Relaxed structures: I4/mmm NbPd3(001) on Pnma CoB(210)

2 cells of NbPd3(001) on 1 of CoB(210), with [100] along [001]; the film is strained by +1.9% and −0.4% in the plane and −0.6% along its normal. The learned potential PET-MAD placed the film on the substrate, for up to three pairs of terminations. DFT then relaxed up to 6 Å on each side of the interface, with the rest of the substrate held and the rest of the film rigid, and the same atoms of each slab alone.

The interface (24 B, 24 Co, 6 Nb and 18 Pd atoms), relaxed in r2SCAN+rVV10:
72
Lattice="3.88 0 0 0 7.941 0 0 0 35.84" pbc="T T F"
B 1.413 2.435 6.937
B 0.525 6.405 6.938
Co 1.416 0.378 7.155
Co 0.523 4.349 7.153
B 2.442 3.846 7.417
B 3.377 7.818 7.417
Co 3.382 1.994 7.472
Co 2.438 5.965 7.471
B 0.469 0.764 8.828
B 1.47 4.734 8.827
Co 1.45 2.655 8.993
Co 0.49 6.626 8.994
Co 2.44 0.284 9.419
Co 3.38 4.254 9.419
B 3.393 2.159 9.52
B 2.426 6.129 9.519
B 0.481 3.077 10.785
B 1.459 7.047 10.785
Co 0.487 0.973 10.922
Co 1.454 4.943 10.922
Co 2.434 2.596 11.339
Co 3.386 6.566 11.339
B 2.427 0.478 11.497
B 3.393 4.449 11.497
B 1.453 1.429 12.729
B 0.487 5.4 12.729
Co 0.494 3.282 12.886
Co 1.446 7.252 12.886
Co 3.39 0.949 13.297
Co 2.43 4.92 13.297
B 2.429 2.811 13.444
B 3.39 6.781 13.443
B 1.455 3.741 14.694
B 0.485 7.711 14.694
Co 1.465 1.635 14.835
Co 0.475 5.605 14.835
Co 3.397 3.269 15.27
Co 2.423 7.24 15.27
B 3.426 1.16 15.377
B 2.394 5.131 15.376
B 0.532 2.066 16.677
B 1.408 6.036 16.677
Co 1.471 3.94 16.851
Co 0.469 7.911 16.851
Co 2.472 1.601 17.168
Co 3.348 5.572 17.168
B 3.437 3.425 17.329
B 2.383 7.395 17.329
Nb 0.923 2.077 19.083
Nb 1.017 6.048 19.083
Pd 2.957 0.106 19.204
Pd 2.863 4.076 19.204
Pd 0.987 0.095 21.147
Pd 2.885 2.094 21.134
Pd 0.952 4.065 21.147
Pd 2.935 6.064 21.134
Nb 2.913 0.097 23.123
Pd 0.961 2.081 23.116
Nb 2.906 4.067 23.123
Pd 0.979 6.052 23.116
Pd 0.97 0.095 25.081
Pd 2.91 2.08 25.089
Pd 0.97 4.065 25.081
Pd 2.91 6.05 25.089
Pd 2.907 0.096 27.08
Nb 0.972 2.084 27.104
Pd 2.907 4.066 27.08
Nb 0.972 6.055 27.104
Pd 0.97 0.097 28.933
Pd 2.91 2.082 28.932
Pd 0.97 4.067 28.933
Pd 2.91 6.052 28.932

The strained slab of I4/mmm NbPd3(001) alone (6 Nb and 18 Pd atoms), relaxed in r2SCAN+rVV10:
24
Lattice="3.88 0 0 0 7.941 0 0 0 23.04" pbc="T T F"
Pd 2.91 0.101 6.615
Pd 2.91 4.071 6.615
Nb 0.972 2.086 6.698
Nb 0.972 6.056 6.698
Pd 0.971 0.1 8.601
Pd 2.912 2.085 8.589
Pd 0.971 4.07 8.601
Pd 2.912 6.056 8.589
Nb 2.911 0.1 10.628
Pd 0.971 2.085 10.603
Nb 2.911 4.071 10.628
Pd 0.971 6.055 10.603
Pd 0.972 0.099 12.561
Pd 2.911 2.085 12.57
Pd 0.972 4.07 12.561
Pd 2.911 6.055 12.57
Pd 2.909 0.101 14.56
Nb 0.974 2.089 14.584
Pd 2.909 4.071 14.56
Nb 0.974 6.06 14.584
Pd 0.972 0.101 16.414
Pd 2.912 2.086 16.412
Pd 0.972 4.072 16.414
Pd 2.912 6.057 16.412
